Relaxed structures: FrK3I4

In FrK3I4, every K atom was replaced by Na, Rb or Cs. Each began in the structure of FrK3I4, and the atoms and the lattice relaxed within its symmetry.

FrK3I4 (Cmmm), relaxed in r2SCAN:
{"group": "Cmmm", "cell": {"a": 10.422, "b": 14.668, "c": 5.154}, "sites": [["Fr", "2a", 0, 0, 0], ["I", "4h", 0.228, 0.5, 0.5], ["I", "4i", 0, 0.2605, 0], ["K", "2b", 0, 0.5, 0], ["K", "4f", 0.25, 0.25, 0.5]]}

FrK3I4 (Cmmm), relaxed in r2SCAN+D3(BJ)-ATM:
{"group": "Cmmm", "cell": {"a": 10.339, "b": 14.538, "c": 5.105}, "sites": [["Fr", "2a", 0, 0, 0], ["I", "4h", 0.2275, 0.5, 0.5], ["I", "4i", 0, 0.2608, 0], ["K", "2b", 0, 0.5, 0], ["K", "4f", 0.25, 0.25, 0.5]]}

FrNa3I4 (Cmmm), relaxed in PBEsol:
{"group": "Cmmm", "cell": {"a": 9.794, "b": 13.639, "c": 4.733}, "sites": [["Fr", "2a", 0, 0, 0], ["I", "4h", 0.2132, 0.5, 0.5], ["I", "4i", 0, 0.2681, 0], ["Na", "2b", 0, 0.5, 0], ["Na", "4f", 0.25, 0.25, 0.5]]}

FrNa3I4 (Cmmm), relaxed in r2SCAN+D3(BJ)-ATM:
{"group": "Cmmm", "cell": {"a": 9.889, "b": 13.719, "c": 4.729}, "sites": [["Fr", "2a", 0, 0, 0], ["I", "4h", 0.2119, 0.5, 0.5], ["I", "4i", 0, 0.2685, 0], ["Na", "2b", 0, 0.5, 0], ["Na", "4f", 0.25, 0.25, 0.5]]}

FrRb3I4 (Cmmm), relaxed in PBEsol:
{"group": "Cmmm", "cell": {"a": 10.518, "b": 14.851, "c": 5.24}, "sites": [["Fr", "2a", 0, 0, 0], ["I", "4h", 0.2371, 0.5, 0.5], ["I", "4i", 0, 0.2562, 0], ["Rb", "2b", 0, 0.5, 0], ["Rb", "4f", 0.25, 0.25, 0.5]]}

FrRb3I4 (Cmmm), relaxed in r2SCAN+D3(BJ)-ATM:
{"group": "Cmmm", "cell": {"a": 10.608, "b": 14.964, "c": 5.278}, "sites": [["Fr", "2a", 0, 0, 0], ["I", "4h", 0.2357, 0.5, 0.5], ["I", "4i", 0, 0.2569, 0], ["Rb", "2b", 0, 0.5, 0], ["Rb", "4f", 0.25, 0.25, 0.5]]}

FrCs3I4 (Cmmm), relaxed in PBEsol:
{"group": "Cmmm", "cell": {"a": 10.864, "b": 15.35, "c": 5.421}, "sites": [["Cs", "2b", 0, 0.5, 0], ["Cs", "4f", 0.25, 0.25, 0.5], ["Fr", "2a", 0, 0, 0], ["I", "4h", 0.2462, 0.5, 0.5], ["I", "4i", 0, 0.2518, 0]]}

FrCs3I4 (Cmmm), relaxed in r2SCAN+D3(BJ)-ATM:
{"group": "Cmmm", "cell": {"a": 10.984, "b": 15.528, "c": 5.489}, "sites": [["Cs", "2b", 0, 0.5, 0], ["Cs", "4f", 0.25, 0.25, 0.5], ["Fr", "2a", 0, 0, 0], ["I", "4h", 0.2459, 0.5, 0.5], ["I", "4i", 0, 0.252, 0]]}

FrRb3I4 (Cmmm), held on the lattice of FrK3I4, relaxed in r2SCAN:
{"group": "Cmmm", "cell": {"a": 10.424, "b": 14.669, "c": 5.152}, "sites": [["Fr", "2a", 0, 0, 0], ["I", "4h", 0.235, 0.5, 0.5], ["I", "4i", 0, 0.2572, 0], ["Rb", "2b", 0, 0.5, 0], ["Rb", "4f", 0.25, 0.25, 0.5]]}

FrRb3I4 (Cmmm), held on the lattice of FrK3I4, relaxed in PBEsol:
{"group": "Cmmm", "cell": {"a": 10.255, "b": 14.454, "c": 5.089}, "sites": [["Fr", "2a", 0, 0, 0], ["I", "4h", 0.2358, 0.5, 0.5], ["I", "4i", 0, 0.2568, 0], ["Rb", "2b", 0, 0.5, 0], ["Rb", "4f", 0.25, 0.25, 0.5]]}

FrRb3I4 (Cmmm), held on the lattice of FrK3I4, relaxed in r2SCAN+D3(BJ)-ATM:
{"group": "Cmmm", "cell": {"a": 10.333, "b": 14.536, "c": 5.109}, "sites": [["Fr", "2a", 0, 0, 0], ["I", "4h", 0.2347, 0.5, 0.5], ["I", "4i", 0, 0.2574, 0], ["Rb", "2b", 0, 0.5, 0], ["Rb", "4f", 0.25, 0.25, 0.5]]}
